Relaxed structures: BaLa on amorphous Al2O3

The learned potential PET-MAD made the oxide and the electrode by melting and quenching. DFT then relaxed the atoms toward forces of 0.1 eV/Å.

A periodic stack of oxide and electrode (Al58Ba12La12O87), relaxed in r2SCAN:
169
Lattice="10.5 0 0 0 10.5 0 0 0 26.2785" pbc="T T T"
Al 3.289 6.6 0.1
O 9.462 4.921 0.295
Al 0.846 1.177 0.51
O 6.706 3.961 0.47
O 4.003 4.822 0.486
O 6.772 6.454 0.584
O 4.517 1.967 0.697
Al 6.283 2.266 0.718
O 2.174 10.497 0.806
Al 4.008 0.233 0.892
Al 3.331 3.262 0.859
O 1.544 6.587 0.896
Al 1.489 8.509 1.003
Al 6.15 8.149 1.064
Al 7.884 5.213 1.264
O 4.452 7.448 1.288
O 10.167 8.767 1.275
Al 0.116 5.745 1.427
O 5.377 9.993 1.73
O 0.245 1.768 2.08
O 6.75 1.74 2.349
O 9.24 6.547 2.279
O 7.112 8.408 2.52
O 2.909 3.12 2.583
O 2.316 8.527 2.612
O 0.751 4.712 2.698
Al 8.931 8.499 2.741
O 8.672 10.35 2.834
O 7.909 4.533 2.909
Al 3.783 7.446 2.926
Al 6.817 10.352 2.898
Al 1.151 3.021 2.964
O 3.173 5.85 3.345
Al 7.135 3.052 3.483
Al 9.83 1.055 3.587
Al 3.741 4.22 3.782
Al 8.712 5.994 4.016
Al 1.596 9.037 4.137
O 5.415 3.546 4.19
Al 1.409 5.64 4.189
O 4.862 7.858 4.228
O 8.505 2.195 4.343
O 8.661 7.836 4.372
O 0.729 2.265 4.47
O 0.267 10.182 4.482
O 6.587 9.902 4.648
Al 6.752 7.941 4.655
O 1.351 7.377 4.778
O 10.169 5.355 4.907
O 7.15 6.04 4.936
O 2.368 4.284 5.006
O 2.964 9.644 5.035
O 3.667 2.247 5.859
Al 1.763 2.733 5.861
Al 5.297 2.978 5.943
Al 4.295 8.468 5.88
Al 3.29 0.527 6.068
Al 8.352 2.283 6.139
O 6.6 1.799 6.206
Al 0.232 0.012 6.301
O 6.002 8.004 6.381
Al 6.469 10.368 6.427
Al 7.09 5.324 6.528
O 8.506 4.053 6.631
Al 10.212 4.842 6.619
Al 1.385 7.564 6.571
O 1.698 1 6.686
O 9.503 1.155 6.807
O 4.64 10.168 6.76
O 5.621 4.399 6.909
O 3.124 7.586 6.909
O 0.812 3.54 7.113
O 0.544 8.997 7.079
O 0.601 6.201 7.344
O 7.586 6.363 7.846
Al 6.683 7.945 8.086
Ba 3.187 5.293 8.337
La 0.17 2.126 9.044
Ba 9.891 7.702 9.247
Ba 3.415 9.755 9.391
La 7.357 0.133 9.674
Ba 7.149 4.505 9.706
La 6.346 8.296 11.322
La 6.229 1.802 12.133
La 9.925 1.875 12.103
La 2.666 2.383 12.188
La 3.714 6.359 12.573
La 0.868 9.675 12.584
Ba 10.421 5.802 13.139
La 6.426 5.332 13.539
La 8.114 9.432 13.598
Ba 4.457 9.914 14.721
La 4.314 3.546 15.021
La 7.558 2.329 15.116
Ba 0.338 10.085 16.725
Ba 7.329 6.787 16.781
Ba 10.463 3.937 16.91
Ba 3.031 6.614 17.168
Al 6.571 3.517 17.826
O 3.721 8.83 18.494
Ba 3.616 2.103 18.568
Ba 7.133 0.339 18.748
O 1.272 5.612 18.96
O 1.699 0.252 19.108
O 6.756 7.981 19.192
O 0.769 2.892 19.28
O 9.63 0.062 19.477
O 6.03 2.835 19.491
O 4.492 6.367 19.538
Al 5 8.051 19.487
Al 0.382 1.273 19.816
Al 2.793 9.562 19.905
Al 1.337 4.287 20.148
Al 0.72 6.827 20.103
O 9.633 7.627 20.18
Al 7.776 7.508 20.562
O 2.031 7.984 20.635
O 4.705 9.31 20.718
Al 9.67 9.345 20.724
O 2.975 3.916 20.776
Al 4.257 5.259 20.803
Al 6.318 2.738 21.244
O 7.494 1.29 21.309
O 0.631 5.443 21.362
O 8.018 9.109 21.37
O 2.695 0.145 21.451
O 10.492 1.682 21.602
O 7.237 6.316 21.625
O 5.207 4.173 21.848
O 4.833 1.656 21.898
O 7.79 3.542 22.108
O 0.186 9.663 22.091
Al 4.407 10.325 22.141
O 3.786 6.261 22.231
Al 3.682 2.967 22.284
Al 2.756 7.678 22.273
Al 8.887 2.137 22.378
Al 7.418 10.39 22.37
Al 1.333 0.667 22.499
Al 7.581 5.16 22.844
O 2.181 2.173 23.071
Al 0.375 5.808 23.058
O 1.228 7.357 23.203
O 3.611 8.942 23.158
O 5.967 10.137 23.29
O 8.562 0.634 23.478
Al 4.665 5.377 23.536
O 9.19 5.529 23.606
Al 0.363 8.882 23.667
O 3.641 3.939 23.851
O 1.499 10.226 24.12
O 6.344 5.091 24.156
O 9.285 2.852 24.276
O 0.92 4.633 24.312
Al 2.089 3.303 24.432
Al 3.011 9.468 24.725
O 9.653 8.474 24.758
Al 9.718 4.416 24.908
Al 8.642 1.43 25.047
O 4.431 6.397 24.998
Al 6.156 10.24 25.069
O 4.428 10.213 25.493
O 6.942 1.301 25.628
O 2.506 8.222 25.809
Al 5.705 5.323 25.922
O 9.77 0.538 26.068
O 1.904 2.648 26.12
O 7.206 9.143 26.071
Al 9.107 9.279 26.152

A periodic stack of oxide and electrode (Al58Ba12La12O87), relaxed in r2SCAN:
169
Lattice="10.5 0 0 0 10.5 0 0 0 27.4362" pbc="T T T"
O 6.256 10.265 0.15
O 0.052 7.315 0.194
Al 6.175 8.552 0.209
O 7.284 3.921 0.304
Al 5.578 4.005 0.431
O 7.925 8.114 0.625
O 0.726 1.52 0.681
Al 2.844 5.248 0.834
Al 0.997 3.3 0.926
Al 6.17 1.225 1.008
O 4.801 8.132 1.206
O 1.505 9.211 1.179
Al 8.352 3.366 1.539
O 2.652 3.568 1.611
O 7.875 1.582 1.681
Al 1.374 0.344 1.944
O 10.091 3.775 1.9
O 2.021 6.307 1.994
Al 0.772 7.627 1.963
O 5.21 4.045 2.215
Al 8.125 7.615 2.308
O 5.191 1.405 2.493
O 9.639 6.765 2.634
Al 3.854 2.771 2.682
O 6.599 6.812 2.719
Al 8.606 0.384 2.811
O 2.769 0.967 2.782
O 7.989 4.463 2.892
Al 5.008 7.677 2.85
O 10.41 0.256 2.968
Al 6.357 5.065 3.113
O 8.027 9.178 3.198
Al 4.27 0.235 3.442
Al 9.701 5.029 3.351
O 4.106 6.384 3.63
Al 2.294 6.345 3.778
O 1.334 7.926 3.781
O 4.838 9.105 3.926
O 0.836 5.209 4.175
O 8.515 1.081 4.426
O 3.43 3.301 4.382
Al 10.381 0.574 4.777
O 6.13 5.141 4.821
O 4.291 0.911 5.038
O 0.434 2.266 4.966
Al 8.091 8.865 5.02
O 9.049 4.642 5.239
Al 0.738 8.59 5.332
Al 1.938 3.118 5.396
Al 4.508 5.862 5.437
O 9.698 9.473 5.372
O 1.482 10.258 5.469
O 2.682 6.055 5.575
O 8.029 7.232 5.555
Al 7.558 5.554 5.785
Al 5.192 9.044 5.81
Al 7.479 1.211 5.874
Al 4.558 2.699 5.851
Al 0.984 5.73 5.942
O 6.861 9.888 5.855
Al 9.806 3.233 6.023
Al 2.994 0.392 6.135
O 5.11 7.34 6.204
O 6.178 2.249 6.268
O 0.555 7.314 6.54
O 2.852 2.122 6.624
O 0.885 4.077 6.607
O 4.495 4.409 6.616
O 8.824 2.025 6.809
O 3.892 9.62 6.874
O 7.157 5.232 7.468
Al 5.439 5.002 8.073
Ba 8.501 7.405 8.412
Ba 3.056 7.742 8.372
Ba 2.162 3.061 9.035
Ba 7.707 2.819 9.057
Ba 4.335 5 11.367
La 4.169 0.149 11.787
La 0.235 0.525 11.821
La 10.139 4.339 12.014
La 10.459 7.439 12.148
La 7.536 0.121 12.257
La 6.801 7.313 12.749
La 2.946 7.743 13.716
Ba 6.632 3.108 13.827
La 2.179 0.255 14.202
Ba 2.335 3.822 14.519
La 9.171 9.473 14.63
La 5.605 9.891 15.326
La 9.707 1.791 15.363
La 5.173 6.382 15.602
Ba 9.204 5.885 15.725
Ba 1.824 8.583 17.632
Ba 4.871 3.573 18.738
Ba 0.721 4.15 18.778
Ba 7.049 7.895 19.389
Al 8.021 3.981 19.977
O 2.087 8.048 20.226
O 9.512 3.087 20.322
O 2.861 5.019 20.3
O 6.631 2.782 20.647
Al 3.163 6.734 20.691
O 6.165 10.041 20.777
Al 9.651 6.609 21.017
O 1.575 2.473 21.083
O 8.07 5.571 21.112
O 4.757 7.526 21.097
O 0.478 0.042 21.239
Al 6.93 1.062 21.245
O 9.002 8.3 21.222
Al 1.78 9.339 21.335
O 3.338 10.249 21.3
Al 10.261 1.918 21.406
O 8.639 0.826 21.51
O 3.991 2.715 21.604
Al 2.607 3.899 21.625
Al 4.839 9.263 21.608
Al 2.839 1.361 21.813
Al 9.446 9.809 21.924
O 5.345 5.042 22.146
Al 5.634 3.198 22.295
Al 7.067 5.345 22.52
O 2.897 6.53 22.491
O 6.043 1.401 22.729
O 10.297 6.433 22.759
O 7.449 3.706 23.027
Al 4.721 6.691 22.988
O 1.473 8.794 23.016
O 10.291 2.53 23.127
Al 1.424 7.042 23.29
O 4.811 8.71 23.319
O 2.128 0.976 23.39
O 2.305 3.904 23.386
O 6.654 6.731 23.514
O 9.683 9.989 23.716
Al 8.817 3.081 23.98
Al 1.404 2.446 24.206
O 5.166 3.291 24.18
Al 0.996 10.179 24.159
Al 6.129 1.833 24.417
Al 9.788 6.035 24.436
Al 3.676 4.133 24.573
O 4.156 5.898 24.678
O 7.894 1.659 24.805
Al 5.164 9.558 24.832
O 9.338 4.465 24.869
O 0.962 6.458 24.922
Al 7.183 7.578 24.932
O 7.038 9.385 24.863
Al 8.541 10.479 25.018
O 4.937 0.764 25.168
O 0.526 1.283 25.252
O 8.868 7.317 25.373
O 2.852 2.84 25.55
O 1.342 9.371 25.751
O 4.16 8.677 25.97
Al 4.36 6.789 26.251
O 6.133 7.266 26.312
Al 3.821 1.563 26.359
O 9.434 10.005 26.528
Al 1.135 6.354 26.638
Al 0.714 0.354 26.701
Al 9.27 8.256 26.902
O 2.697 7.062 27.016
Al 2.679 9.029 26.971
O 2.805 0.356 27.095
O 1.366 4.732 27.284
O 4.397 5.223 27.338
O 5.089 2.333 27.411

A periodic stack of oxide and electrode (Al58Ba12La12O87), relaxed in r2SCAN:
169
Lattice="10.5 0 0 0 10.5 0 0 0 27.4167" pbc="T T T"
O 2.057 1.819 0.01
Al 1.793 8.73 0.093
O 4.835 3.276 0.246
O 8.23 10.155 0.221
Al 3.948 1.746 0.265
Al 9.544 5.787 0.527
O 5.909 8.054 0.466
Al 2.328 6.089 0.578
O 5.297 0.475 0.66
O 8.952 4.093 0.771
Al 4.655 9.326 0.755
Al 6.423 3.714 0.857
Al 9.963 10.13 0.967
Al 6.99 0.553 1.109
O 7.373 2.248 1.143
O 0.661 5.649 1.138
O 8.46 6.956 1.066
O 10.082 1.345 1.237
O 1.393 10.011 1.432
O 2.584 7.663 1.474
Al 6.86 6.962 1.606
Al 1.445 1.504 1.68
O 6.025 5.318 1.727
Al 9.077 2.666 1.922
O 3.266 1.888 2.138
O 2.841 5.088 2.152
O 9.753 9.241 2.5
O 4.317 9.417 2.54
O 0.574 3.113 2.566
Al 1.134 4.806 2.639
Al 4.493 5.274 2.682
O 7.045 10.274 2.76
Al 3.261 8.063 3.018
Al 0.877 9.652 3.156
O 7.149 7.639 3.289
Al 8.25 9.075 3.392
O 1.135 0.82 3.515
O 8.369 2.521 3.529
O 4.496 6.874 3.469
Al 3.883 2.509 3.672
Al 5.453 10.258 3.661
O 4.788 4.089 3.948
O 5.343 1.49 4.1
O 0.453 5.244 4.141
O 1.921 8.551 4.096
Al 0.831 2.375 4.212
Al 5.832 7.472 4.495
Al 7.075 2.13 4.635
O 2.421 3.109 4.632
O 9.089 9.438 4.922
O 5.523 9.108 4.988
O 10.301 1.978 5.574
Al 5.385 4.505 5.636
Al 10.402 5.552 5.734
O 6.09 6.173 5.654
O 2.582 6.326 5.742
Al 9.235 0.557 5.807
O 7.557 0.924 5.815
O 6.759 3.425 5.842
Al 2.522 4.582 5.816
Al 1.803 7.866 5.816
O 0.086 7.298 6.12
O 8.768 5.229 6.262
Al 9.405 8.553 6.475
O 4.014 4.14 6.617
O 0.933 4.323 6.66
Al 7.438 6.289 6.862
O 7.887 7.934 7.038
O 1.961 9.014 7.112
Al 0.255 2.729 7.155
Al 7.933 3.841 7.162
O 9.916 10.117 7.183
Ba 6.076 9.863 7.55
O 1.375 1.585 7.809
O 9.175 2.882 7.887
O 6.995 5.069 8.045
Al 1.115 10.297 8.107
Ba 3.577 2.687 8.741
Ba 2.018 7.244 9.391
Ba 9.15 1.742 10.309
Ba 6.419 5.489 10.522
La 1.979 0.627 11.417
La 5.735 1.016 12.014
La 4.396 8.611 12.254
La 8.212 8.679 12.485
La 0.876 8.711 12.816
La 2.991 3.805 12.868
Ba 9.908 4.981 13.695
La 9.7 0.997 14.429
Ba 6.188 4.706 14.478
La 3.042 6.94 14.544
La 2.891 0.414 14.83
La 6.237 1.148 14.963
La 6.558 8.64 15.016
La 10.068 8.397 15.941
Ba 2.914 4.336 17.933
Ba 7.477 5.598 18.021
Ba 3.394 8.358 18.472
Ba 7.061 0.086 18.976
Ba 1.008 0.808 19.25
Al 9.588 7.861 19.353
O 9.475 6.073 19.463
O 0.671 8.579 19.926
O 0.003 2.959 20.029
O 1.506 5.204 20.063
Al 10.319 4.742 20.202
O 4.105 4.437 20.37
Al 5.14 5.982 20.465
O 8.497 8.394 20.837
O 8.972 0.827 20.876
O 3.013 1.493 20.916
Al 9.455 2.467 21.362
Al 3.784 3 21.379
O 8.973 4.214 21.444
Al 2.585 5.49 21.389
O 6.714 6.045 21.376
Al 4.096 0.166 21.491
Al 1.307 8.469 21.531
O 2.946 9.114 21.645
O 3.953 6.584 21.733
Al 9.052 9.819 21.777
Al 7.317 7.725 22.132
O 1.412 6.82 22.197
O 5.148 2.523 22.281
O 2.654 3.992 22.419
Al 7.77 5.061 22.445
O 0.192 9.53 22.5
Al 4.043 8.094 22.71
O 5.782 8.286 22.805
O 7.812 9.569 22.963
O 9.763 2.153 23.122
O 8.243 6.612 23.245
O 4.437 10.428 23.337
Al 6.189 9.987 23.648
O 7.255 3.963 23.667
Al 5.939 2.83 23.758
Al 1.045 6.379 23.843
O 10.386 5.075 23.937
Al 2.964 3.993 24.14
O 6.875 1.284 24.179
Al 10.476 3.376 24.255
Al 0.377 9.538 24.285
Al 8.62 1.438 24.376
O 2.533 5.666 24.449
O 3.386 8.181 24.394
O 0.05 7.738 24.514
O 1.643 2.901 24.758
O 4.609 3.723 24.755
Al 9.062 6.71 24.791
O 1.761 10.398 24.939
O 9.416 10.416 24.951
Al 3.837 9.92 25.107
O 5.685 9.405 25.336
O 9.244 2.771 25.471
O 5.226 6.476 25.622
Al 3.365 6.781 25.583
Al 2.135 1.456 25.707
O 7.971 7.908 25.68
O 3.862 1.159 25.849
Al 6.201 7.873 26.029
O 9.26 5.597 26.177
Al 8.88 9.297 26.243
Al 5.006 4.655 26.26
Al 8.468 4.028 26.404
O 6.777 4.337 26.624
O 1.895 7.203 26.583
O 3.504 5.385 26.896
O 3.413 9.314 26.934
O 10.482 9.088 27.024
